Relaxed point defects in MoB3 (R-3m)

Each is one defect in a periodic cell, named by the atoms that it adds and removes. Nearby atoms may have rearranged, and its site needn't be the most stable one. Unless it was free, the lattice is the bulk crystal's, which may come from another functional.

Sn in place of one B atom (B71Mo24Sn), relaxed in r2SCAN:
96
Lattice="0 0 -9.3531 5.2049 9.0152 0 5.2049 -9.0152 0" pbc="T T T"
B 4.332 -4.521 -9.329
B 6.047 -4.483 -9.346
B 1.732 -2.98 -9.326
B 3.473 -3.014 -9.336
B 6.93 -3.002 -9.335
B 8.664 -3.004 -9.341
B 4.337 -1.534 -9.335
B 6.08 -1.517 -9.333
B 9.518 -1.515 -9.34
B 6.949 -0.017 -9.337
B 8.663 -0.02 -9.332
B 6.106 1.494 -9.345
B 9.49 1.491 -9.341
B 6.925 2.997 -9.333
B 8.658 2.993 -9.337
B 6.06 4.506 -9.345
B 5.954 -7.43 -9.167
B 6.888 -5.991 -9.221
B 3.489 -0.073 -9.207
B 4.388 1.511 -9.235
B 3.507 3.014 -9.243
Mo 7.805 -4.491 -7.767
Mo 5.21 -3.01 -7.765
Mo 5.23 -0.011 -7.765
Mo 10.374 -0.02 -7.789
Mo 7.79 1.487 -7.763
Mo 7.793 4.5 -7.8
Mo 5.197 6.012 -7.778
Mo 2.62 1.509 -7.695
B 1.736 -0.04 -6.277
B 4.343 -7.52 -6.224
B 6.052 -7.526 -6.247
B 6.92 -6.006 -6.218
B 4.325 -4.523 -6.235
B 6.07 -4.52 -6.218
B 3.458 -3.02 -6.234
B 6.948 -3.013 -6.207
B 8.668 -3.009 -6.209
B 4.338 -1.516 -6.217
B 6.08 -1.509 -6.206
B 3.48 -0.032 -6.23
B 6.945 -0.025 -6.206
B 8.682 -0.023 -6.224
B 4.363 1.488 -6.215
B 6.073 1.486 -6.207
B 3.477 3.006 -6.226
B 6.933 3.002 -6.227
B 8.673 3.002 -6.236
B 4.333 4.495 -6.22
B 6.072 4.49 -6.231
B 6.94 5.991 -6.233
B 4.337 7.506 -6.216
B 6.076 7.501 -6.239
Mo 5.175 -6.008 -4.668
Mo 5.199 -3.026 -4.675
Mo 2.6 -1.542 -4.679
Mo 2.596 1.481 -4.741
Mo 7.81 1.492 -4.674
Mo 5.218 3.002 -4.665
Mo 5.202 5.992 -4.671
Mo 7.814 -1.514 -4.641
B 6.026 -7.549 -3.218
B 6.933 -6.013 -3.172
B 1.684 -0.044 -3.227
B 3.507 -0.038 -3.214
B 4.348 1.468 -3.172
B 3.454 3 -3.163
B 4.321 -4.51 -3.106
B 6.062 -4.51 -3.096
B 3.465 -3.025 -3.101
B 6.935 -3.03 -3.106
B 4.357 -1.533 -3.101
B 6.068 -1.52 -3.112
B 6.94 -0.006 -3.103
B 8.683 -0.01 -3.091
B 6.084 1.483 -3.096
B 9.518 1.489 -3.089
B 6.94 2.996 -3.104
B 8.656 2.997 -3.106
B 4.33 4.5 -3.094
B 6.073 4.498 -3.105
B 3.47 5.986 -3.097
B 6.93 5.984 -3.106
B 4.344 7.492 -3.094
B 6.056 7.475 -3.075
Mo 5.23 -0.032 -1.552
Mo 5.165 -5.998 -1.538
Mo 7.794 -4.517 -1.535
Mo 2.623 -1.543 -1.542
Mo 7.785 -1.52 -1.55
Mo 5.209 2.994 -1.535
Mo 7.801 4.499 -1.541
Mo 5.196 8.99 -1.511
Sn 2.46 1.28 -1.36
B 4.343 4.519 -0.002
B 6.037 7.472 -0.021

Bi in place of one Mo atom (B72BiMo23), relaxed in r2SCAN:
96
Lattice="0 0 -9.3531 5.2049 9.0152 0 5.2049 -9.0152 0" pbc="T T T"
B 4.336 1.511 -9.339
B 6.079 1.511 -9.339
B 3.476 2.999 -9.339
B 6.939 2.999 -9.339
B 4.348 4.509 -9.339
B 6.067 4.509 -9.339
Mo 2.609 -4.504 -7.8
Mo 7.806 -4.504 -7.8
Mo 5.208 -3.004 -7.78
Bi 0.002 0.001 -7.801
Mo 5.208 -0.003 -7.8
Mo 2.639 1.524 -7.763
Mo 7.775 1.524 -7.763
Mo 5.208 5.972 -7.763
B 3.481 -6.001 -6.229
B 6.935 -6.001 -6.23
B 4.337 -4.51 -6.231
B 6.078 -4.51 -6.231
B 1.748 -3 -6.229
B 3.468 -3.004 -6.231
B 6.947 -3.004 -6.231
B 8.667 -3.001 -6.229
B 4.338 -1.496 -6.231
B 6.077 -1.496 -6.231
B 3.475 -0.009 -6.23
B 6.94 -0.009 -6.229
B 4.354 1.505 -6.228
B 6.061 1.505 -6.228
B 3.48 3.018 -6.228
B 6.935 3.018 -6.228
B 4.334 4.497 -6.228
B 6.081 4.497 -6.228
B 4.337 -7.497 -6.091
B 6.078 -7.497 -6.091
B 0.881 -1.511 -6.091
B 9.534 -1.511 -6.091
B 1.751 -0.003 -6.091
B 8.663 -0.003 -6.091
Mo 5.208 -3.004 -4.688
Mo 2.64 1.524 -4.682
Mo 7.775 1.524 -4.682
Mo 5.208 3.007 -4.653
Mo 5.208 5.971 -4.682
Mo 5.208 -5.948 -4.615
Mo 2.658 -1.532 -4.615
Mo 7.757 -1.532 -4.615
B 4.331 -4.488 -3.112
B 6.084 -4.488 -3.112
B 3.484 -3.021 -3.112
B 6.931 -3.021 -3.112
B 4.361 -1.502 -3.112
B 6.054 -1.502 -3.112
B 1.748 0.009 -3.148
B 3.495 0.009 -3.12
B 6.92 0.009 -3.12
B 8.667 0.009 -3.148
B 0.882 1.509 -3.148
B 4.338 1.502 -3.096
B 6.077 1.502 -3.096
B 9.533 1.509 -3.148
B 1.755 3.022 -3.12
B 3.47 3.006 -3.096
B 6.945 3.006 -3.096
B 8.66 3.022 -3.12
B 4.339 4.512 -3.096
B 6.076 4.512 -3.096
B 3.468 5.989 -3.12
B 6.948 5.989 -3.12
B 4.342 7.501 -3.148
B 6.074 7.501 -3.148
Mo 0.003 0.001 -1.68
Mo 5.208 -5.989 -1.608
Mo 2.622 -1.511 -1.608
Mo 7.793 -1.511 -1.609
Mo 5.207 3.007 -1.558
Mo 2.606 -4.505 -1.538
Mo 5.208 0 -1.538
Mo 2.604 4.51 -1.538
B 1.759 0.013 -0.157
B 8.656 0.013 -0.158
B 0.89 1.517 -0.157
B 9.525 1.517 -0.158
B 4.339 7.49 -0.158
B 6.076 7.49 -0.157
B 4.348 -4.508 -0.004
B 6.067 -4.508 -0.004
B 3.475 -2.996 -0.004
B 6.94 -2.996 -0.004
B 4.335 -1.507 -0.004
B 6.08 -1.507 -0.004
B 3.46 0.007 -0.004
B 6.955 0.007 -0.004
B 1.736 2.993 -0.004
B 8.679 2.993 -0.004
B 3.483 6.02 -0.004
B 6.932 6.02 -0.004

Bi in place of one B atom (B71BiMo24), relaxed in r2SCAN:
96
Lattice="0 0 -9.3531 5.2049 9.0152 0 5.2049 -9.0152 0" pbc="T T T"
B 4.33 -4.516 -9.325
B 6.044 -4.455 -9.345
B 1.736 -2.98 -9.325
B 3.475 -3.016 -9.335
B 6.938 -2.992 -9.327
B 8.669 -3.001 -9.334
B 4.354 -1.548 -9.335
B 6.09 -1.516 -9.327
B 9.515 -1.513 -9.33
B 6.953 -0.017 -9.332
B 8.66 -0.021 -9.329
B 6.122 1.496 -9.342
B 6.93 3.002 -9.331
B 8.657 2.999 -9.335
B 6.065 4.508 -9.34
B 6.886 -5.938 -9.186
B 4.423 1.525 -9.203
B 3.522 3.034 -9.219
B 3.537 -0.096 -9.148
B 5.898 -7.328 -9.031
Mo 7.812 -4.475 -7.758
Mo 5.217 -3.007 -7.76
Mo 5.252 -0.013 -7.755
Mo 10.371 -0.006 -7.789
Mo 7.797 1.484 -7.761
Mo 7.795 4.5 -7.798
Mo 5.202 6.019 -7.779
Mo 2.626 1.52 -7.693
B 1.739 -0.036 -6.279
B 4.344 -7.521 -6.22
B 6.055 -7.519 -6.242
B 3.47 -6.012 -6.238
B 6.93 -5.998 -6.206
B 4.327 -4.524 -6.24
B 6.074 -4.519 -6.219
B 3.461 -3.019 -6.243
B 6.951 -3.011 -6.203
B 8.67 -3.006 -6.206
B 0.873 -1.512 -6.244
B 4.342 -1.515 -6.216
B 6.084 -1.509 -6.2
B 3.484 -0.029 -6.228
B 6.95 -0.025 -6.199
B 8.687 -0.021 -6.22
B 4.366 1.489 -6.208
B 6.076 1.487 -6.206
B 3.48 3.008 -6.219
B 6.934 3.003 -6.229
B 4.336 4.497 -6.222
B 6.074 4.489 -6.235
B 6.943 5.99 -6.24
B 4.34 7.508 -6.215
Mo 5.173 -6.006 -4.675
Mo 5.201 -3.029 -4.682
Mo 2.6 -1.552 -4.69
Mo 2.595 1.48 -4.73
Mo 7.807 1.496 -4.68
Mo 5.219 2.999 -4.665
Mo 5.205 5.985 -4.682
Mo 7.811 -1.519 -4.647
B 5.995 -7.559 -3.252
B 1.648 -0.073 -3.287
B 6.922 -6.009 -3.176
B 3.512 -0.058 -3.235
B 4.357 1.464 -3.174
B 3.458 3.004 -3.163
B 4.319 -4.513 -3.115
B 6.058 -4.508 -3.097
B 3.467 -3.035 -3.118
B 6.934 -3.033 -3.11
B 4.361 -1.544 -3.105
B 6.069 -1.523 -3.115
B 6.935 -0.012 -3.113
B 8.671 -0.014 -3.112
B 6.088 1.481 -3.098
B 9.499 1.49 -3.098
B 6.939 2.993 -3.108
B 8.652 2.998 -3.113
B 4.331 4.5 -3.097
B 6.072 4.492 -3.111
B 3.466 5.982 -3.107
B 6.931 5.969 -3.123
B 4.334 7.482 -3.112
B 6.047 7.451 -3.095
Mo 2.621 -1.596 -1.564
Mo 10.338 -0.066 -1.553
Mo 5.144 -5.983 -1.536
Mo 7.795 -4.497 -1.525
Mo 7.794 -1.52 -1.547
Mo 5.25 -0.04 -1.544
Mo 5.222 3 -1.533
Mo 7.803 4.499 -1.547
Bi 2.404 1.218 -1.323
B 6.028 7.46 -0.067
B 9.474 1.489 -0.006
B 4.352 4.531 0.001

Ta in place of one Mo atom (B72Mo23Ta), relaxed in r2SCAN:
96
Lattice="0 0 -9.3531 5.2049 9.0152 0 5.2049 -9.0152 0" pbc="T T T"
Mo 5.205 -3.005 -7.776
Ta 0 0 -7.799
Mo 5.205 0.001 -7.813
Mo 2.604 1.504 -7.778
Mo 7.806 1.504 -7.778
Mo 2.603 4.507 -7.813
Mo 7.806 4.507 -7.813
Mo 5.205 6.008 -7.778
B 4.345 -7.506 -6.217
B 6.065 -7.506 -6.217
B 3.471 -6.002 -6.231
B 6.939 -6.002 -6.231
B 4.334 -4.515 -6.236
B 6.076 -4.515 -6.236
B 1.743 -3.008 -6.231
B 3.462 -3.005 -6.236
B 6.948 -3.005 -6.236
B 8.667 -3.008 -6.231
B 0.877 -1.5 -6.217
B 4.333 -1.496 -6.236
B 6.077 -1.496 -6.236
B 9.533 -1.5 -6.217
B 1.737 -0.009 -6.217
B 3.477 -0.005 -6.231
B 6.933 -0.005 -6.231
B 8.673 -0.009 -6.217
B 4.346 1.504 -6.233
B 6.064 1.504 -6.233
B 3.475 3.012 -6.233
B 6.934 3.012 -6.233
B 4.334 4.5 -6.233
B 6.076 4.5 -6.233
Mo 5.205 -3.005 -4.694
Mo 2.608 1.506 -4.696
Mo 7.801 1.506 -4.696
Mo 5.205 3.005 -4.655
Mo 5.205 6.003 -4.696
Mo 5.205 -5.993 -4.644
Mo 2.617 -1.511 -4.644
Mo 7.793 -1.511 -4.644
B 4.332 -4.499 -3.114
B 6.078 -4.499 -3.114
B 3.475 -3.015 -3.114
B 6.935 -3.015 -3.114
B 4.348 -1.502 -3.114
B 6.062 -1.502 -3.114
B 1.733 0.007 -3.124
B 3.477 0.007 -3.121
B 6.933 0.007 -3.121
B 8.677 0.007 -3.124
B 0.873 1.497 -3.124
B 4.334 1.496 -3.116
B 6.076 1.496 -3.116
B 9.537 1.497 -3.124
B 1.745 3.007 -3.121
B 3.462 3.005 -3.116
B 6.948 3.005 -3.116
B 8.665 3.007 -3.121
B 4.334 4.514 -3.116
B 6.076 4.514 -3.116
B 3.473 6.001 -3.121
B 6.937 6.001 -3.121
B 4.345 7.511 -3.124
B 6.065 7.511 -3.124
Mo 5.205 -6.01 -1.587
Mo 2.602 -1.502 -1.587
Mo 7.807 -1.502 -1.587
Mo 0 0 -1.571
Mo 5.205 3.005 -1.579
Mo 5.205 0.002 -1.538
Mo 2.604 4.507 -1.538
Mo 7.806 4.507 -1.538
B 4.34 -7.502 -0.009
B 6.07 -7.502 -0.009
B 4.345 -4.509 -0.002
B 6.065 -4.509 -0.002
B 3.472 -2.998 -0.002
B 6.938 -2.998 -0.002
B 0.878 -1.506 -0.009
B 4.332 -1.508 -0.002
B 6.078 -1.508 -0.002
B 9.532 -1.506 -0.009
B 1.743 -0.008 -0.009
B 3.46 0.005 -0.009
B 6.949 0.005 -0.009
B 8.667 -0.008 -0.009
B 4.334 1.51 0
B 6.076 1.51 0
B 1.735 2.994 -0.009
B 3.475 2.998 0
B 6.935 2.998 0
B 8.675 2.994 -0.009
B 4.346 4.507 0
B 6.064 4.507 0
B 3.479 6.016 -0.009
B 6.931 6.016 -0.009

Ta in place of one B atom (B71Mo24Ta), relaxed in r2SCAN:
96
Lattice="0 0 -9.3531 5.2049 9.0152 0 5.2049 -9.0152 0" pbc="T T T"
B 6.04 -7.519 -9.284
B 6.899 -6.025 -9.265
B 4.334 -4.52 -9.333
B 6.051 -4.505 -9.337
B 1.733 -2.987 -9.328
B 3.472 -3.015 -9.338
B 6.924 -3.008 -9.345
B 8.657 -3.007 -9.346
B 4.314 -1.518 -9.324
B 6.069 -1.517 -9.343
B 9.514 -1.513 -9.341
B 3.43 -0.042 -9.297
B 6.943 -0.019 -9.347
B 8.664 -0.019 -9.344
B 4.354 1.507 -9.273
B 6.092 1.492 -9.341
B 9.519 1.484 -9.335
B 3.498 2.999 -9.268
B 6.93 2.99 -9.336
B 8.669 2.984 -9.336
B 4.343 4.516 -9.347
B 6.062 4.505 -9.345
Mo 7.799 -4.5 -7.778
Mo 5.196 -3.016 -7.766
Mo 5.208 -0.015 -7.783
Mo 10.374 -0.024 -7.782
Mo 7.796 1.494 -7.768
Mo 7.795 4.497 -7.8
Mo 5.201 6.01 -7.778
Mo 2.61 1.507 -7.747
B 1.733 -0.037 -6.273
B 4.346 -7.522 -6.224
B 6.054 -7.529 -6.244
B 6.919 -6.017 -6.224
B 4.324 -4.524 -6.221
B 6.069 -4.527 -6.215
B 3.455 -3.019 -6.22
B 6.942 -3.017 -6.214
B 8.664 -3.017 -6.213
B 4.33 -1.511 -6.215
B 6.072 -1.51 -6.214
B 3.468 -0.028 -6.229
B 6.936 -0.023 -6.216
B 8.678 -0.023 -6.229
B 4.35 1.486 -6.22
B 6.063 1.486 -6.214
B 3.469 2.995 -6.232
B 6.93 2.997 -6.222
B 8.672 2.998 -6.224
B 4.327 4.487 -6.219
B 6.067 4.488 -6.222
B 6.937 5.992 -6.221
B 4.331 7.502 -6.219
B 6.071 7.505 -6.231
Mo 5.183 -6.015 -4.652
Mo 5.2 -3.019 -4.666
Mo 2.596 -1.53 -4.668
Mo 2.591 1.482 -4.699
Mo 7.811 1.483 -4.669
Mo 5.211 2.996 -4.653
Mo 5.194 5.996 -4.667
Mo 7.807 -1.515 -4.639
B 6.041 -7.555 -3.159
B 6.939 -6.001 -3.163
B 3.495 -0.028 -3.164
B 4.36 1.459 -3.168
B 3.449 3.008 -3.152
B 4.322 -4.514 -3.088
B 6.056 -4.505 -3.094
B 3.459 -3.021 -3.083
B 6.932 -3.026 -3.099
B 4.351 -1.533 -3.094
B 6.064 -1.517 -3.103
B 1.703 -0.031 -3.134
B 6.942 -0.007 -3.094
B 8.684 -0.014 -3.08
B 6.092 1.486 -3.097
B 9.521 1.483 -3.084
B 6.943 2.997 -3.09
B 8.661 2.994 -3.089
B 4.338 4.508 -3.095
B 6.076 4.497 -3.094
B 3.471 5.99 -3.091
B 6.931 5.988 -3.089
B 4.342 7.493 -3.088
B 6.055 7.476 -3.069
Mo 5.209 -0.018 -1.552
Mo 5.187 -6.015 -1.527
Mo 7.799 -4.517 -1.543
Mo 2.618 -1.517 -1.527
Mo 7.786 -1.523 -1.545
Mo 0.02 -0.018 -1.504
Ta 2.59 1.45 -1.507
Mo 5.211 2.999 -1.526
Mo 7.802 4.496 -1.535
B 6.035 7.464 -0.016

Mg in place of one Mo atom (B72MgMo23), relaxed in r2SCAN:
96
Lattice="0 0 -9.3531 5.2049 9.0152 0 5.2049 -9.0152 0" pbc="T T T"
B 4.334 1.51 -9.349
B 6.081 1.51 -9.349
B 3.475 2.998 -9.349
B 6.94 2.998 -9.349
B 4.348 4.511 -9.349
B 6.067 4.511 -9.349
Mo 2.611 -4.503 -7.815
Mo 7.804 -4.503 -7.815
Mo 5.208 -3.004 -7.779
Mg 0.003 0.001 -7.777
Mo 5.208 -0.006 -7.815
Mo 2.63 1.519 -7.766
Mo 7.785 1.519 -7.766
Mo 5.208 5.983 -7.766
B 4.349 -7.522 -6.202
B 3.485 -6.011 -6.24
B 6.931 -6.011 -6.24
B 4.336 -4.513 -6.234
B 6.079 -4.513 -6.234
B 1.741 -2.992 -6.24
B 3.465 -3.004 -6.234
B 6.95 -3.004 -6.234
B 8.674 -2.992 -6.24
B 0.865 -1.488 -6.202
B 4.336 -1.494 -6.234
B 6.079 -1.494 -6.234
B 1.724 -0.001 -6.202
B 3.464 -0.008 -6.24
B 6.951 -0.008 -6.24
B 8.691 -0.001 -6.202
B 0.862 1.493 -6.202
B 4.35 1.504 -6.231
B 6.065 1.504 -6.231
B 3.478 3.015 -6.231
B 6.937 3.015 -6.231
B 4.335 4.5 -6.231
B 6.08 4.5 -6.231
B 4.345 7.527 -6.202
Mo 5.208 -3.004 -4.694
Mo 2.615 1.51 -4.704
Mo 7.8 1.51 -4.704
Mo 5.208 3.007 -4.655
Mo 5.208 6 -4.704
Mo 5.208 -5.977 -4.633
Mo 2.633 -1.517 -4.633
Mo 7.782 -1.517 -4.633
B 4.333 -4.497 -3.113
B 6.082 -4.497 -3.114
B 3.477 -3.014 -3.114
B 6.938 -3.014 -3.113
B 4.351 -1.5 -3.114
B 6.064 -1.5 -3.113
B 1.739 0.011 -3.129
B 3.483 0.01 -3.121
B 6.932 0.01 -3.121
B 8.676 0.011 -3.129
B 0.879 1.5 -3.129
B 4.336 1.5 -3.11
B 6.079 1.5 -3.11
B 9.536 1.5 -3.129
B 1.751 3.011 -3.121
B 3.467 3.006 -3.11
B 6.948 3.006 -3.11
B 8.665 3.012 -3.121
B 4.338 4.514 -3.11
B 6.077 4.514 -3.11
B 3.475 5.998 -3.121
B 6.94 5.998 -3.121
B 4.348 7.508 -3.129
B 6.067 7.508 -3.129
Mo 5.207 -6.012 -1.591
Mo 2.602 -1.5 -1.591
Mo 7.813 -1.499 -1.591
Mo 0.003 0.001 -1.625
Mo 5.208 3.007 -1.577
Mo 2.605 -4.506 -1.539
Mo 5.207 0.002 -1.539
Mo 2.606 4.509 -1.539
B 4.362 -7.518 0
B 6.053 -7.518 0
B 4.347 -4.513 -0.008
B 6.069 -4.513 -0.008
B 3.469 -2.994 -0.008
B 6.946 -2.994 -0.008
B 0.875 -1.479 0
B 4.33 -1.503 -0.008
B 6.085 -1.503 -0.008
B 9.54 -1.479 0
B 1.721 -0.014 0
B 3.448 0.013 -0.011
B 6.967 0.013 -0.011
B 8.694 -0.014 0
B 1.735 2.979 -0.011
B 8.68 2.979 -0.011
B 3.495 6.027 -0.011
B 6.92 6.027 -0.011

Mg in place of one B atom (B71MgMo24), relaxed in r2SCAN:
96
Lattice="0 0 -9.3531 5.2049 9.0152 0 5.2049 -9.0152 0" pbc="T T T"
B 6.916 -6.031 -9.283
B 4.334 -4.527 -9.328
B 6.052 -4.514 -9.333
B 1.737 -2.978 -9.327
B 3.481 -3.014 -9.342
B 6.925 -3.011 -9.336
B 8.664 -3.01 -9.34
B 4.319 -1.519 -9.323
B 6.074 -1.521 -9.337
B 9.505 -1.505 -9.326
B 3.47 -0.045 -9.286
B 6.937 -0.017 -9.335
B 8.656 -0.014 -9.334
B 4.342 1.486 -9.296
B 6.084 1.494 -9.335
B 9.496 1.486 -9.339
B 3.496 3.001 -9.283
B 6.922 2.993 -9.332
B 8.659 2.991 -9.333
B 4.341 4.509 -9.346
B 6.059 4.507 -9.343
B 5.992 -7.473 -9.23
Mo 7.802 -4.51 -7.782
Mo 5.205 -3.017 -7.763
Mo 5.21 -0.01 -7.782
Mo 10.373 0.003 -7.786
Mo 7.791 1.489 -7.769
Mo 7.793 4.5 -7.801
Mo 5.202 6.015 -7.774
Mo 2.619 1.506 -7.729
B 1.733 -0.032 -6.269
B 4.346 -7.521 -6.222
B 6.057 -7.522 -6.245
B 6.922 -6.015 -6.22
B 4.325 -4.524 -6.225
B 6.072 -4.526 -6.215
B 3.456 -3.017 -6.223
B 6.946 -3.016 -6.212
B 8.666 -3.014 -6.213
B 0.87 -1.507 -6.235
B 4.333 -1.512 -6.214
B 6.075 -1.509 -6.212
B 3.472 -0.027 -6.228
B 6.939 -0.023 -6.213
B 8.68 -0.02 -6.225
B 4.354 1.485 -6.219
B 6.066 1.488 -6.212
B 3.473 2.994 -6.23
B 6.932 3 -6.223
B 8.674 2.999 -6.229
B 4.329 4.489 -6.222
B 6.071 4.491 -6.226
B 6.939 5.996 -6.224
B 4.333 7.506 -6.221
Mo 5.203 -3.024 -4.675
Mo 2.596 -1.524 -4.654
Mo 2.594 1.48 -4.714
Mo 7.81 1.489 -4.674
Mo 5.213 2.997 -4.653
Mo 5.198 5.993 -4.678
Mo 5.185 -6.017 -4.649
Mo 7.811 -1.514 -4.64
B 3.488 -0.026 -3.152
B 6.049 -7.547 -3.146
B 6.933 -6.015 -3.142
B 4.325 -4.513 -3.097
B 6.065 -4.513 -3.096
B 3.468 -3.021 -3.094
B 6.933 -3.028 -3.101
B 4.354 -1.524 -3.099
B 6.066 -1.519 -3.105
B 1.713 -0.028 -3.123
B 6.94 -0.007 -3.099
B 8.682 -0.011 -3.089
B 4.347 1.473 -3.146
B 6.082 1.482 -3.097
B 9.528 1.484 -3.089
B 3.459 3.002 -3.145
B 6.944 2.994 -3.1
B 8.662 2.994 -3.101
B 4.33 4.501 -3.099
B 6.075 4.499 -3.104
B 3.472 5.991 -3.095
B 6.927 5.988 -3.101
B 4.346 7.493 -3.096
B 6.059 7.483 -3.073
Mo 2.628 -1.535 -1.554
Mo 5.194 -6.031 -1.536
Mo 7.794 -4.524 -1.523
Mo 7.791 -1.519 -1.548
Mo 5.215 -0.026 -1.54
Mg 2.556 1.421 -1.481
Mo 5.204 2.992 -1.545
Mo 7.802 4.5 -1.53
Mo 5.188 8.987 -1.516
B 6.022 7.453 -0.06

Ru in place of one Mo atom (B72Mo23Ru), relaxed in r2SCAN:
96
Lattice="0 0 -9.3531 5.2049 9.0152 0 5.2049 -9.0152 0" pbc="T T T"
B 4.331 1.509 -9.352
B 6.078 1.509 -9.352
B 3.472 2.997 -9.352
B 6.938 2.997 -9.352
B 4.346 4.51 -9.352
B 6.064 4.51 -9.352
B 3.481 -6.023 -9.343
B 6.929 -6.023 -9.343
B 1.729 -2.989 -9.343
B 8.68 -2.989 -9.343
B 1.714 0.012 -9.346
B 3.453 -0.003 -9.343
B 6.956 -0.003 -9.343
B 8.696 0.012 -9.346
B 0.867 1.478 -9.346
B 9.543 1.478 -9.346
B 4.359 7.525 -9.346
B 6.051 7.525 -9.346
Mo 2.606 -4.506 -7.814
Mo 7.804 -4.506 -7.814
Mo 5.205 -3.005 -7.784
Mo 5.205 -0.004 -7.814
Mo 2.628 1.517 -7.779
Mo 7.782 1.517 -7.779
Mo 5.205 5.981 -7.779
Ru 0 0 -7.666
B 4.339 -7.514 -6.229
B 6.07 -7.514 -6.229
B 3.479 -6.004 -6.245
B 6.931 -6.004 -6.245
B 4.333 -4.513 -6.237
B 6.077 -4.513 -6.237
B 1.745 -3 -6.245
B 3.463 -3.007 -6.237
B 6.947 -3.007 -6.237
B 8.665 -3 -6.245
B 0.868 -1.5 -6.229
B 4.336 -1.496 -6.237
B 6.074 -1.496 -6.237
B 9.542 -1.5 -6.229
B 1.733 -0.001 -6.229
B 3.47 -0.011 -6.245
B 6.94 -0.011 -6.245
B 8.677 -0.001 -6.229
B 4.349 1.502 -6.238
B 6.061 1.502 -6.238
B 3.475 3.016 -6.238
B 6.935 3.016 -6.238
B 4.331 4.498 -6.238
B 6.079 4.498 -6.238
Mo 5.205 -6.013 -4.669
Mo 5.205 -3.005 -4.699
Mo 2.6 -1.501 -4.669
Mo 7.81 -1.501 -4.669
Mo 2.606 1.504 -4.699
Mo 7.804 1.504 -4.699
Mo 5.205 3.005 -4.658
Mo 5.205 6.006 -4.699
B 4.336 -4.501 -3.118
B 6.074 -4.501 -3.118
B 3.475 -3.01 -3.118
B 6.935 -3.01 -3.118
B 4.344 -1.504 -3.118
B 6.066 -1.504 -3.118
B 1.736 0.008 -3.126
B 3.476 0.007 -3.118
B 6.933 0.007 -3.118
B 8.674 0.008 -3.126
B 0.875 1.499 -3.126
B 4.333 1.496 -3.116
B 6.077 1.496 -3.116
B 9.535 1.499 -3.126
B 1.744 3.007 -3.118
B 3.462 3.004 -3.116
B 6.947 3.004 -3.116
B 8.666 3.007 -3.118
B 4.334 4.514 -3.116
B 6.075 4.514 -3.116
B 3.473 6.001 -3.118
B 6.937 6.001 -3.118
B 4.344 7.507 -3.126
B 6.066 7.507 -3.126
Mo 5.205 -6.021 -1.562
Mo 2.604 -4.507 -1.551
Mo 7.806 -4.507 -1.551
Mo 2.593 -1.497 -1.562
Mo 7.817 -1.497 -1.562
Mo 0 0 -1.634
Mo 5.205 -0.002 -1.551
Mo 5.205 3.005 -1.573
B 4.346 -4.51 -0.004
B 6.063 -4.51 -0.004
B 3.472 -2.996 -0.004
B 6.938 -2.996 -0.004
B 4.331 -1.509 -0.004
B 6.079 -1.509 -0.004

Ru in place of one B atom (B71Mo24Ru), relaxed in r2SCAN:
96
Lattice="0 0 -9.3531 5.2049 9.0152 0 5.2049 -9.0152 0" pbc="T T T"
B 6.035 -7.458 -9.325
B 4.337 -4.513 -9.348
B 6.088 -1.482 -9.349
Ru 2.527 -1.434 -7.966
Mo 5.223 -8.98 -7.846
Mo 7.797 -4.487 -7.815
Mo 5.216 -2.996 -7.805
Mo 5.215 0.033 -7.797
Mo 2.614 1.533 -7.812
Mo 7.783 1.525 -7.8
Mo 7.794 4.503 -7.807
Mo 5.184 6.018 -7.822
B 4.349 -7.493 -6.266
B 6.062 -7.477 -6.277
B 3.474 -5.984 -6.256
B 6.93 -5.99 -6.26
B 6.076 -4.498 -6.251
B 6.947 -2.99 -6.255
B 8.665 -2.987 -6.262
B 6.083 -1.48 -6.25
B 9.531 -1.481 -6.27
B 6.941 0.005 -6.256
B 8.692 0.015 -6.271
B 4.348 1.529 -6.258
B 3.464 3.022 -6.27
B 4.326 4.516 -6.264
B 6.061 4.515 -6.258
B 4.334 -4.497 -6.248
B 1.759 -3 -6.193
B 3.452 -2.992 -6.191
B 0.867 -1.453 -6.199
B 4.346 -1.465 -6.177
B 1.708 0.009 -6.212
B 3.488 0 -6.2
B 6.058 1.517 -6.246
B 6.931 3.032 -6.25
Mo 5.195 -5.992 -4.673
Mo 5.215 -2.999 -4.705
Mo 7.813 -1.479 -4.675
Mo 2.597 1.523 -4.71
Mo 7.809 1.518 -4.722
Mo 5.203 3.022 -4.677
Mo 5.193 6.019 -4.725
Mo 2.598 -1.479 -4.601
B 4.33 -7.498 -3.134
B 6.073 -7.502 -3.118
B 6.94 -5.99 -3.134
B 4.332 -4.488 -3.129
B 6.073 -4.486 -3.13
B 3.474 -2.998 -3.114
B 6.933 -2.996 -3.131
B 8.675 -2.996 -3.13
B 4.36 -1.482 -3.126
B 6.069 -1.485 -3.134
B 1.728 0.037 -3.086
B 3.473 0.03 -3.122
B 6.938 0.028 -3.13
B 8.679 0.027 -3.124
B 4.331 1.514 -3.134
B 6.074 1.512 -3.132
B 3.453 3.022 -3.136
B 6.943 3.019 -3.136
B 8.664 3.02 -3.138
B 4.324 4.528 -3.134
B 6.067 4.528 -3.134
B 6.917 6.013 -3.125
B 4.346 7.523 -3.125
B 6.051 7.53 -3.11
Mo 5.202 -6.011 -1.572
Mo 2.609 -1.514 -1.617
Mo 7.801 -1.486 -1.581
Mo 5.202 0.019 -1.566
Mo 10.371 0.031 -1.57
Mo 5.194 3.019 -1.586
Mo 7.804 4.506 -1.56
Mo 7.798 -4.493 -1.545
B 3.503 -2.983 -0.09
B 4.336 -1.509 -0.077
B 3.408 0.037 -0.052
B 6.888 6.034 -0.102
B 6.057 7.509 -0.107
B 6.058 -4.496 -0.008
B 6.926 -2.983 -0.016
B 8.674 -2.977 -0.015
B 9.52 -1.467 -0.002
B 6.936 0.023 -0.003
B 8.661 0.024 -0.005
B 4.301 1.513 -0.02
B 6.063 1.518 -0.006
B 9.51 1.515 -0.012
B 1.732 2.994 -0.02
B 3.471 3.018 -0.006
B 6.921 3.009 -0.004
B 8.659 3.011 0
B 4.335 4.525 -0.014
B 6.054 4.508 -0.007
